Relaxed structures: C2/m NbAs2(001) on Fm-3m CoSi2(111)

4 cells of NbAs2(001) on 5 of CoSi2(111), with [010] along [1-21]; the film is strained by +0.2% and −4.5% in the plane and +1.6% along its normal. The learned potential PET-MAD placed the film on the substrate, for up to three pairs of terminations. DFT then relaxed up to 6 Å on each side of the interface, with the rest of the substrate held and the rest of the film rigid, and the same atoms of each slab alone.

The interface (32 As, 20 Co, 16 Nb and 40 Si atoms), relaxed in r2SCAN+rVV10:
108
Lattice="0 6.5009 0 -9.3832 -3.2504 0 0 0 38.4" pbc="T T F"
Si -5.635 -1.083 7.003
Si -7.512 2.168 7.003
Si -3.759 2.168 7.003
Si -0.005 2.168 7.003
Si -1.882 5.418 7.003
Co -7.511 -0.002 7.62
Co -3.757 -0.002 7.62
Co -0.004 -0.002 7.62
Co -5.634 3.248 7.62
Co -1.881 3.249 7.62
Si -7.51 -2.167 8.397
Si -5.634 1.083 8.397
Si -1.881 1.083 8.397
Si -3.757 4.333 8.397
Si -0.004 4.333 8.397
Si -7.509 0.002 9.921
Si -3.756 0.002 9.921
Si -0.003 0.001 9.921
Si -5.633 3.252 9.921
Si -1.879 3.252 9.921
Co -7.513 -2.167 10.693
Co -5.636 1.084 10.693
Co -1.883 1.084 10.693
Co -3.76 4.334 10.693
Co -0.007 4.334 10.693
Si -5.633 -1.083 11.46
Si -7.51 2.168 11.46
Si -3.757 2.168 11.46
Si -0.004 2.168 11.46
Si -1.88 5.418 11.46
Si -7.486 -2.183 13.001
Si -9.366 1.1 12.986
Si -5.63 1.06 12.998
Si -1.861 1.114 12.989
Si -3.767 4.325 12.996
Co -1.874 5.437 13.695
Co -9.347 -1.05 13.753
Co -5.63 -1.099 13.803
Co -7.488 2.141 13.793
Co -3.764 2.151 13.762
Si -9.373 -3.234 14.446
Si -3.738 -0.017 14.521
Si -1.873 3.273 14.452
Si -7.482 -0.002 14.595
Si -5.628 3.222 14.564
Si -1.84 5.437 15.936
Si -9.36 -0.991 16.016
Si -3.734 2.17 16.016
Si -5.602 -1.153 16.063
Si -7.538 2.157 16.081
Co -0.043 0.084 16.693
Co -1.885 3.33 16.733
Co -3.668 -0.11 16.866
Co -5.634 3.218 16.939
Co -7.506 0.026 17.032
Si -5.493 0.973 17.306
Si -1.856 1.253 17.352
Si -7.59 -2.242 17.459
Si -0.089 4.539 17.55
Si -3.738 4.229 17.61
Nb -5.924 -1.417 19.202
Nb -1.318 -0.009 19.403
Nb -1.377 3.238 19.371
Nb -6.125 1.815 19.481
As -8.071 0.12 19.933
As -3.417 1.666 20.038
As -8.078 3.421 19.961
As -3.301 4.889 20.009
As -5.447 0.102 21.42
As -5.429 3.414 21.441
As -0.771 1.673 21.465
As -0.741 4.9 21.479
Nb -7.465 -1.517 22.048
Nb -2.782 0.066 22.08
Nb -7.475 1.713 22.1
Nb -2.776 3.303 22.112
As -8.326 0.082 23.992
As -3.645 1.687 24.006
As -8.323 3.355 23.987
As -3.641 4.949 24.002
As -6.062 -1.537 24.362
As -1.371 0.088 24.362
As -6.062 1.714 24.362
As -1.371 3.339 24.362
Nb -6.911 0.071 26.273
Nb -2.219 1.697 26.273
Nb -6.911 3.322 26.273
Nb -2.219 4.947 26.273
As -8.948 -1.551 26.868
As -4.256 0.074 26.868
As -8.948 1.699 26.868
As -4.256 3.324 26.868
As -6.388 -1.554 28.41
As -1.696 0.071 28.41
As -6.388 1.696 28.41
As -1.696 3.321 28.41
Nb -8.417 0.072 28.971
Nb -3.725 1.698 28.971
Nb -8.417 3.323 28.971
Nb -3.725 4.948 28.971
As -9.221 -1.55 30.99
As -4.529 0.075 30.99
As -9.221 1.7 30.99
As -4.529 3.325 30.99
As -7.465 0.075 31.462
As -2.773 1.7 31.462
As -7.465 3.325 31.462
As -2.773 4.95 31.462

The strained slab of C2/m NbAs2(001) alone (32 As and 16 Nb atoms), relaxed in r2SCAN+rVV10:
48
Lattice="0 6.5009 0 -9.3832 -3.2504 0 0 0 25.6" pbc="T T F"
As -7.139 0.101 6.905
As -2.448 1.747 6.905
As -7.139 3.351 6.905
As -2.448 4.997 6.905
Nb -5.001 -1.516 7.262
Nb -0.309 0.112 7.262
Nb -5.001 1.734 7.262
Nb -0.309 3.362 7.262
As -5.417 0.11 9.162
As -0.725 1.736 9.163
As -5.417 3.36 9.162
As -0.725 4.987 9.163
Nb -7.532 -1.518 9.307
Nb -2.84 0.107 9.307
Nb -7.532 1.732 9.307
Nb -2.84 3.357 9.307
As -8.278 0.107 11.275
As -3.586 1.733 11.275
As -8.278 3.357 11.275
As -3.586 4.983 11.275
As -6.047 -1.515 11.66
As -1.356 0.11 11.66
As -6.047 1.736 11.66
As -1.356 3.361 11.66
Nb -6.896 0.093 13.57
Nb -2.204 1.719 13.57
Nb -6.896 3.344 13.57
Nb -2.204 4.969 13.57
As -8.933 -1.529 14.165
As -4.242 0.096 14.165
As -8.933 1.721 14.165
As -4.242 3.347 14.165
As -6.373 -1.532 15.707
As -1.681 0.093 15.707
As -6.373 1.718 15.707
As -1.681 3.343 15.707
Nb -8.402 0.095 16.268
Nb -3.71 1.72 16.268
Nb -8.402 3.345 16.268
Nb -3.71 4.97 16.268
As -9.206 -1.528 18.288
As -4.514 0.097 18.288
As -9.206 1.722 18.288
As -4.514 3.347 18.288
As -7.45 0.097 18.759
As -2.758 1.722 18.759
As -7.45 3.347 18.759
As -2.758 4.972 18.759

The interface (32 As, 20 Co, 16 Nb and 40 Si atoms), relaxed in r2SCAN+rVV10:
108
Lattice="0 6.5009 0 -9.3832 -3.2504 0 0 0 38.4" pbc="T T F"
Si -5.635 -1.083 6.669
Si -7.512 2.168 6.669
Si -3.759 2.168 6.669
Si -0.005 2.168 6.669
Si -1.882 5.418 6.669
Co -7.511 -0.002 7.286
Co -3.757 -0.002 7.286
Co -0.004 -0.002 7.286
Co -5.634 3.248 7.286
Co -1.881 3.249 7.286
Si -7.51 -2.167 8.062
Si -5.634 1.083 8.062
Si -1.881 1.083 8.062
Si -3.757 4.333 8.062
Si -0.004 4.333 8.062
Si -7.509 0.002 9.586
Si -3.756 0.002 9.586
Si -0.003 0.001 9.586
Si -5.633 3.252 9.586
Si -1.879 3.252 9.586
Co -7.513 -2.167 10.359
Co -5.636 1.084 10.359
Co -1.883 1.084 10.359
Co -3.76 4.334 10.359
Co -0.007 4.334 10.359
Si -5.633 -1.083 11.126
Si -7.51 2.168 11.126
Si -3.757 2.168 11.126
Si -0.004 2.168 11.126
Si -1.88 5.418 11.126
Si -7.508 -2.179 12.659
Si -5.619 1.066 12.663
Si -1.89 1.088 12.662
Si -3.759 4.328 12.658
Si -0.003 4.332 12.661
Co -5.626 -1.107 13.44
Co -7.489 2.154 13.418
Co -3.759 2.177 13.443
Co -0.009 2.163 13.413
Co -1.89 5.418 13.408
Si -9.381 3.237 14.145
Si -7.508 -0.019 14.162
Si -3.761 0.003 14.178
Si -5.633 3.236 14.228
Si -1.872 3.257 14.184
Si -9.361 -1.09 15.67
Si -5.641 -1.133 15.706
Si -7.493 2.115 15.679
Si -3.747 2.204 15.713
Si -1.902 5.435 15.666
Co -9.37 3.208 16.424
Co -7.499 -0.058 16.481
Co -3.8 0.031 16.493
Co -1.835 3.276 16.511
Co -5.648 3.245 16.639
Si -1.77 1.087 17.026
Si -9.367 1.118 17.108
Si -5.664 1.053 17.097
Si -3.779 4.362 17.122
Si -7.585 -2.295 17.201
As -7.607 -0.445 18.717
As -3.248 0.606 18.747
As -2.201 3.894 18.865
As -5.909 2.588 19.085
Nb -7.721 -2.375 20.591
Nb -3.064 -0.883 20.727
Nb -3.253 2.392 20.655
Nb -7.722 0.867 20.765
As -0.381 5.735 21.238
As -0.43 2.428 21.306
As -5.146 0.754 21.415
As -5.135 4.099 21.398
As -2.483 0.806 22.743
As -7.193 -0.82 22.758
As -7.174 2.494 22.794
As -2.488 4.017 22.791
Nb -9.201 -2.433 23.391
Nb -9.213 0.822 23.375
Nb -4.514 2.441 23.427
Nb -4.505 -0.817 23.456
As -5.387 0.827 25.329
As -0.695 2.452 25.329
As -5.387 4.078 25.329
As -0.695 5.703 25.329
As -7.782 -2.46 25.691
As -3.09 -0.835 25.691
As -7.782 0.79 25.691
As -3.09 2.415 25.691
Nb -8.644 -0.824 27.593
Nb -3.952 0.801 27.593
Nb -8.644 2.427 27.593
Nb -3.952 4.052 27.593
As -5.987 -0.824 28.21
As -1.296 0.801 28.21
As -5.987 2.426 28.21
As -1.296 4.052 28.21
As -8.136 -2.449 29.746
As -3.444 -0.824 29.746
As -8.136 0.801 29.746
As -3.444 2.426 29.746
Nb -5.491 0.801 30.324
Nb -0.799 2.426 30.324
Nb -5.491 4.051 30.324
Nb -0.799 5.676 30.324
As -7.003 -0.821 31.776
As -2.312 0.805 31.776
As -7.003 2.43 31.776
As -2.312 4.055 31.776

The strained slab of C2/m NbAs2(001) alone (32 As and 16 Nb atoms), relaxed in r2SCAN+rVV10:
48
Lattice="0 6.5009 0 -9.3832 -3.2504 0 0 0 25.92" pbc="T T F"
As -6.212 -0.822 6.761
As -1.447 0.803 6.788
As -6.212 2.429 6.761
As -1.446 4.053 6.788
Nb -7.766 -2.448 8.202
Nb -3.045 -0.822 8.201
Nb -7.766 0.803 8.202
Nb -3.045 2.428 8.201
As -5.107 0.801 8.76
As -0.422 2.426 8.804
As -5.107 4.051 8.76
As -0.422 5.677 8.804
As -7.211 -0.822 10.277
As -2.522 0.803 10.281
As -7.211 2.429 10.277
As -2.522 4.054 10.281
Nb -9.243 -2.448 10.947
Nb -4.555 -0.824 10.934
Nb -9.243 0.802 10.947
Nb -4.555 2.427 10.934
As -5.434 0.816 12.849
As -0.743 2.441 12.849
As -5.434 4.067 12.849
As -0.743 5.692 12.849
As -7.829 -2.471 13.21
As -3.138 -0.846 13.21
As -7.829 0.779 13.21
As -3.138 2.405 13.21
Nb -8.691 -0.835 15.113
Nb -4 0.79 15.113
Nb -8.691 2.416 15.113
Nb -4 4.041 15.113
As -6.035 -0.835 15.729
As -1.343 0.79 15.729
As -6.035 2.416 15.729
As -1.343 4.041 15.729
As -8.183 -2.46 17.266
As -3.492 -0.835 17.266
As -8.183 0.79 17.266
As -3.492 2.415 17.266
Nb -5.538 0.79 17.844
Nb -0.847 2.415 17.844
Nb -5.538 4.04 17.844
Nb -0.847 5.665 17.844
As -7.051 -0.831 19.296
As -2.359 0.794 19.296
As -7.051 2.419 19.296
As -2.359 4.044 19.296
